Relaxed structures: P63/mmc BN(0001) on P4/nmm PrOI(001)

15 cells of BN(0001) on 5 of PrOI(001), with [25-70] along [120]; the film is strained by +3.8% and −0.2% in the plane and +0.6% along its normal. The learned potential PET-MAD placed the film on the substrate, for up to three pairs of terminations. DFT then relaxed up to 6 Å on each side of the interface, with the rest of the substrate held and the rest of the film rigid, and the same atoms of each slab alone.

The interface (90 B, 20 I, 90 N, 20 O and 20 Pr atoms), relaxed in r2SCAN+rVV10:
240
Lattice="4.1046 8.2093 0 -8.2093 4.1046 0 0 0 50.4" pbc="T T F"
I -6.155 4.103 7.296
I -2.05 4.103 7.296
I -6.155 8.208 7.296
I -2.05 8.208 7.296
I 2.054 8.208 7.296
Pr 0.004 2.047 9.233
Pr -4.101 6.152 9.233
Pr 0.004 6.152 9.233
Pr -4.101 10.256 9.233
Pr 0.004 10.256 9.233
O -2.05 2.049 10.44
O -8.205 4.103 10.441
O -4.1 4.103 10.441
O 0.004 4.103 10.441
O -6.154 6.154 10.44
O -2.05 6.154 10.44
O 2.055 6.154 10.44
O -4.1 8.208 10.441
O 0.004 8.208 10.441
O -2.05 10.258 10.44
Pr -6.157 4.105 11.658
Pr -2.052 4.105 11.658
Pr 2.052 4.105 11.658
Pr -2.052 8.209 11.658
Pr 2.052 8.209 11.658
I -4.105 2.052 13.537
I 0 2.052 13.537
I -4.105 6.157 13.537
I 0 6.157 13.537
I -4.105 10.262 13.537
I -6.157 4.105 16.658
I -2.052 4.105 16.658
I 2.052 4.105 16.658
I -2.052 8.209 16.658
I 2.052 8.209 16.658
Pr -4.105 2.052 18.537
Pr 0 2.052 18.537
Pr -4.105 6.157 18.537
Pr 0 6.157 18.537
Pr -4.105 10.262 18.537
O 0 0 19.719
O -2.052 2.052 19.719
O -4.105 4.104 19.718
O 0 4.105 19.718
O -6.157 6.157 19.719
O -2.052 6.157 19.718
O 2.052 6.157 19.719
O -4.105 8.209 19.718
O 0 8.21 19.718
O -2.052 10.262 19.718
Pr -6.157 4.104 20.9
Pr -2.052 4.105 20.9
Pr 2.052 4.105 20.9
Pr -2.052 8.209 20.9
Pr 2.052 8.21 20.901
I -4.105 2.054 22.789
I 0.002 2.054 22.788
I -4.102 6.153 22.788
I -0.003 6.162 22.789
I -4.106 10.259 22.789
N -0.464 1.233 26.399
N -2.927 1.778 26.389
B -0.199 2.689 26.389
N 1.177 3.148 26.387
B -2.662 3.233 26.382
N -1.286 3.694 26.377
B -5.123 3.784 26.38
N -3.746 4.242 26.376
B -7.588 4.332 26.393
B 1.442 4.605 26.395
N -6.21 4.79 26.374
B -1.02 5.151 26.386
N 0.357 5.611 26.402
B -3.482 5.7 26.382
B -5.945 6.247 26.387
N -2.105 6.158 26.375
B 3.086 6.521 26.387
N -4.568 6.705 26.398
B 0.622 7.067 26.387
N 1.999 7.526 26.377
B -1.841 7.614 26.377
N -0.464 8.073 26.377
B -4.304 8.161 26.388
N -2.927 8.621 26.375
B 2.265 8.983 26.39
N -5.39 9.169 26.384
B -0.2 9.53 26.384
B -2.662 10.078 26.385
N -1.286 10.537 26.383
N -3.746 11.085 26.397
B -0.513 1.214 29.664
B -2.974 1.762 29.663
N -0.248 2.671 29.665
B 1.129 3.131 29.665
N -2.71 3.218 29.664
B -1.333 3.678 29.665
N -5.173 3.766 29.664
B -3.796 4.224 29.663
N -7.636 4.313 29.665
N 1.393 4.588 29.665
B -6.259 4.772 29.664
N -1.07 5.136 29.665
B 0.307 5.594 29.665
N -3.531 5.68 29.664
B -2.156 6.141 29.665
N -5.995 6.229 29.665
N 3.036 6.502 29.665
B -4.617 6.686 29.664
N 0.571 7.05 29.665
B 1.948 7.507 29.668
N -1.889 7.597 29.663
N -4.353 8.143 29.665
B -0.513 8.058 29.664
B -2.976 8.603 29.666
N 2.215 8.963 29.665
B -5.438 9.15 29.664
N -0.247 9.515 29.664
N -2.71 10.059 29.665
B -1.334 10.519 29.666
B -3.796 11.065 29.663
N -0.454 1.234 32.916
N -2.917 1.782 32.916
B -0.189 2.691 32.916
N 1.188 3.15 32.916
B -2.652 3.238 32.916
N -1.275 3.697 32.916
B -5.114 3.785 32.916
N -3.737 4.245 32.916
B -7.577 4.333 32.916
B 1.453 4.606 32.916
N -6.2 4.792 32.916
B -1.01 5.154 32.916
N 0.367 5.613 32.916
B -3.473 5.701 32.916
B -5.935 6.248 32.916
N -2.095 6.16 32.916
B 3.095 6.522 32.916
N -4.558 6.707 32.916
B 0.632 7.069 32.916
N 2.009 7.528 32.916
B -1.831 7.616 32.916
N -0.454 8.075 32.916
B -4.293 8.164 32.916
N -2.917 8.623 32.916
B 2.274 8.985 32.916
N -5.379 9.17 32.916
B -0.189 9.532 32.916
B -2.652 10.079 32.916
N -1.275 10.538 32.916
N -3.737 11.086 32.916
B -0.458 1.232 36.17
B -2.921 1.78 36.17
N -0.193 2.689 36.17
B 1.184 3.148 36.17
N -2.656 3.236 36.17
B -1.279 3.695 36.17
N -5.119 3.783 36.17
B -3.742 4.242 36.17
N -7.582 4.331 36.17
N 1.449 4.604 36.17
B -6.204 4.79 36.17
N -1.014 5.152 36.17
B 0.363 5.611 36.17
N -3.477 5.699 36.17
N -5.94 6.246 36.17
B -2.1 6.158 36.17
N 3.091 6.52 36.17
B -4.563 6.705 36.17
N 0.628 7.067 36.17
B 2.005 7.526 36.17
N -1.835 7.614 36.17
B -0.458 8.073 36.17
N -4.298 8.162 36.17
B -2.921 8.621 36.17
N 2.27 8.983 36.17
B -5.383 9.168 36.17
N -0.193 9.53 36.17
N -2.656 10.077 36.17
B -1.279 10.536 36.17
B -3.742 11.083 36.17
N -0.444 1.235 39.564
N -2.907 1.782 39.564
B -0.179 2.692 39.564
B -2.642 3.239 39.564
N 1.198 3.151 39.564
N -1.265 3.698 39.564
B -5.104 3.786 39.564
N -3.728 4.245 39.564
B -7.567 4.334 39.564
B 1.463 4.607 39.564
N -6.191 4.793 39.564
B -1 5.155 39.564
N 0.377 5.613 39.564
B -3.462 5.702 39.564
B -5.925 6.249 39.564
N -2.086 6.161 39.564
B 3.105 6.523 39.564
N -4.549 6.708 39.564
B 0.642 7.07 39.564
N 2.019 7.529 39.564
B -1.821 7.617 39.564
N -0.444 8.076 39.564
B -4.283 8.165 39.564
N -2.907 8.624 39.564
B 2.284 8.986 39.564
N -5.37 9.171 39.564
B -0.179 9.533 39.564
B -2.642 10.08 39.564
N -1.265 10.539 39.564
N -3.728 11.086 39.564
B -0.453 1.22 42.921
B -2.915 1.768 42.921
N -0.188 2.677 42.923
B 1.189 3.136 42.921
N -2.65 3.224 42.923
B -1.274 3.683 42.921
N -5.113 3.772 42.923
B -3.736 4.23 42.921
N -7.576 4.319 42.923
N 1.454 4.593 42.923
B -6.199 4.778 42.921
N -1.009 5.14 42.923
B 0.368 5.598 42.921
N -3.471 5.687 42.923
B -2.095 6.146 42.921
N -5.934 6.234 42.923
N 3.096 6.508 42.923
B -4.557 6.693 42.921
N 0.633 7.055 42.923
B 2.01 7.514 42.921
N -1.83 7.603 42.923
N -4.292 8.15 42.923
B -0.453 8.061 42.921
B -2.915 8.609 42.921
N 2.275 8.971 42.923
B -5.378 9.156 42.921
N -0.188 9.518 42.923
N -2.65 10.065 42.923
B -1.273 10.524 42.921
B -3.736 11.071 42.921

The strained slab of P63/mmc BN(0001) alone (90 B and 90 N atoms), relaxed in r2SCAN+rVV10:
180
Lattice="4.1046 8.2093 0 -8.2093 4.1046 0 0 0 30.24" pbc="T T F"
N -0.473 1.222 6.739
N -2.935 1.769 6.739
B -0.207 2.678 6.74
N 1.169 3.137 6.739
B -2.669 3.225 6.74
N -1.293 3.685 6.739
B -5.132 3.772 6.74
N -3.756 4.232 6.739
B -7.595 4.32 6.741
B 1.435 4.593 6.741
N -6.218 4.779 6.739
B -1.028 5.141 6.74
N 0.349 5.599 6.739
B -3.49 5.688 6.74
N -2.114 6.147 6.739
B -5.953 6.236 6.741
B 3.078 6.508 6.741
N -4.577 6.695 6.739
B 0.615 7.056 6.74
N 1.991 7.515 6.739
B -1.848 7.603 6.741
N -0.471 8.062 6.739
B -4.311 8.151 6.74
N -2.934 8.61 6.739
B 2.256 8.971 6.74
N -5.397 9.157 6.739
B -0.206 9.519 6.741
B -2.669 10.066 6.741
N -1.292 10.525 6.739
N -3.755 11.073 6.739
B -0.501 1.209 10.102
B -2.964 1.757 10.102
N -0.236 2.666 10.102
B 1.141 3.124 10.102
N -2.7 3.214 10.102
B -1.322 3.672 10.101
N -5.162 3.76 10.102
B -3.785 4.221 10.101
N -7.625 4.308 10.102
N 1.407 4.581 10.102
B -6.248 4.766 10.102
N -1.057 5.129 10.102
B 0.321 5.587 10.102
N -3.52 5.677 10.102
B -2.142 6.135 10.102
N -5.982 6.222 10.102
N 3.048 6.497 10.102
B -4.606 6.683 10.101
N 0.586 7.043 10.102
B 1.962 7.504 10.101
N -1.877 7.591 10.102
B -0.5 8.049 10.102
N -4.341 8.139 10.102
B -2.963 8.597 10.101
N 2.226 8.96 10.102
B -5.426 9.145 10.101
N -0.236 9.506 10.102
N -2.699 10.054 10.102
B -1.321 10.512 10.102
B -3.784 11.06 10.101
N -0.498 1.224 13.494
N -2.961 1.771 13.494
B -0.233 2.68 13.494
N 1.144 3.139 13.494
B -2.696 3.227 13.494
N -1.319 3.687 13.494
B -5.159 3.775 13.494
N -3.782 4.234 13.494
B -7.622 4.322 13.494
B 1.408 4.596 13.494
N -6.245 4.781 13.494
B -1.054 5.143 13.494
N 0.323 5.602 13.494
B -3.517 5.69 13.494
N -2.14 6.149 13.494
B -5.98 6.237 13.494
B 3.05 6.511 13.494
N -4.603 6.697 13.494
B 0.587 7.058 13.494
N 1.964 7.518 13.494
B -1.875 7.606 13.494
N -0.498 8.065 13.494
B -4.338 8.153 13.494
N -2.961 8.612 13.494
B 2.229 8.974 13.494
N -5.424 9.159 13.494
B -0.233 9.521 13.494
B -2.696 10.069 13.494
N -1.319 10.528 13.494
N -3.782 11.075 13.494
B -0.502 1.222 16.748
B -2.965 1.769 16.748
N -0.238 2.678 16.748
B 1.139 3.137 16.748
N -2.701 3.225 16.748
B -1.323 3.684 16.748
N -5.163 3.773 16.748
B -3.786 4.232 16.748
N -7.626 4.32 16.748
N 1.404 4.594 16.748
B -6.249 4.779 16.748
N -1.059 5.141 16.748
B 0.318 5.6 16.748
N -3.522 5.688 16.748
B -2.144 6.147 16.748
N -5.984 6.236 16.748
N 3.046 6.509 16.748
B -4.607 6.694 16.748
N 0.583 7.056 16.748
B 1.96 7.515 16.748
N -1.88 7.604 16.748
B -0.503 8.063 16.748
N -4.342 8.151 16.748
B -2.965 8.61 16.748
N 2.225 8.972 16.748
B -5.428 9.157 16.748
N -0.238 9.519 16.748
N -2.701 10.066 16.748
B -1.323 10.525 16.748
B -3.786 11.073 16.748
N -0.489 1.224 20.142
N -2.951 1.772 20.142
B -0.223 2.681 20.142
N 1.153 3.14 20.142
B -2.686 3.228 20.142
N -1.31 3.687 20.142
B -5.149 3.776 20.142
N -3.772 4.235 20.142
B -7.612 4.323 20.142
B 1.419 4.597 20.142
N -6.235 4.782 20.142
B -1.044 5.144 20.142
N 0.332 5.603 20.142
B -3.507 5.691 20.142
B -5.97 6.239 20.142
N -2.13 6.15 20.142
B 3.06 6.512 20.142
N -4.593 6.697 20.142
B 0.598 7.06 20.142
N 1.974 7.518 20.142
B -1.865 7.607 20.142
N -0.489 8.066 20.142
B -4.328 8.154 20.142
N -2.951 8.613 20.142
B 2.24 8.975 20.142
N -5.414 9.16 20.142
B -0.223 9.522 20.142
B -2.686 10.07 20.142
N -1.31 10.528 20.142
N -3.772 11.076 20.142
B -0.497 1.21 23.499
B -2.96 1.757 23.499
N -0.232 2.666 23.501
B 1.145 3.125 23.499
N -2.695 3.214 23.501
B -1.318 3.672 23.499
N -5.158 3.761 23.501
B -3.781 4.22 23.499
N -7.621 4.308 23.501
N 1.41 4.582 23.501
B -6.244 4.767 23.499
N -1.053 5.129 23.501
B 0.324 5.588 23.499
N -3.516 5.676 23.501
B -2.139 6.135 23.499
N -5.979 6.224 23.501
N 3.052 6.497 23.501
B -4.602 6.682 23.499
N 0.589 7.045 23.501
B 1.966 7.503 23.499
N -1.874 7.592 23.501
N -4.337 8.139 23.501
B -0.497 8.051 23.499
B -2.96 8.598 23.499
N 2.231 8.96 23.501
B -5.423 9.145 23.499
N -0.232 9.507 23.501
N -2.695 10.055 23.501
B -1.318 10.513 23.499
B -3.781 11.061 23.499
